Relaxed surfaces of GaP (F-43m)

Miller indices refer to the conventional cell with roughly a = 5.5 Å. A slab's termination, or an adsorbate's site, needn't be the most stable one. Unless it was free, the lattice is the bulk crystal's, which may come from another functional.

A (110) slab (4 Ga and 4 P atoms), relaxed in r2SCAN:
8
Lattice="3.8551 0 0 0 5.452 0 0 0 19.7227" pbc="T T F"
P 1.928 1.37 6.764
Ga 0 0.249 7.402
Ga 1.928 2.596 8.789
P 0 3.963 8.937
P 1.928 1.237 10.786
Ga 0 5.322 10.934
Ga 1.928 2.975 12.321
P 0 4.096 12.958

A (110) slab with CO added as an adsorbate (1 C, 8 Ga, 1 O and 8 P atoms), relaxed in r2SCAN with the first 8 atoms held:
18
Lattice="3.8551 5.452 0 -3.8551 5.452 0 0 0 19.7227" pbc="T T F"
P -1.928 6.822 5.514
P 1.928 6.822 5.514
Ga 0 0.249 6.152
Ga 0 5.701 6.152
Ga -1.928 8.048 7.539
Ga 1.928 8.048 7.539
P 0 3.963 7.687
P 0 9.415 7.687
P -1.927 6.702 9.519
P 1.928 6.688 9.542
Ga -0.007 5.322 9.676
Ga 0.007 10.774 9.676
Ga -1.927 2.975 11.077
Ga 1.928 2.868 11.199
P -0.008 4.108 11.705
P 0.01 9.56 11.705
C -1.928 7.102 13.054
O -1.93 6.757 14.124
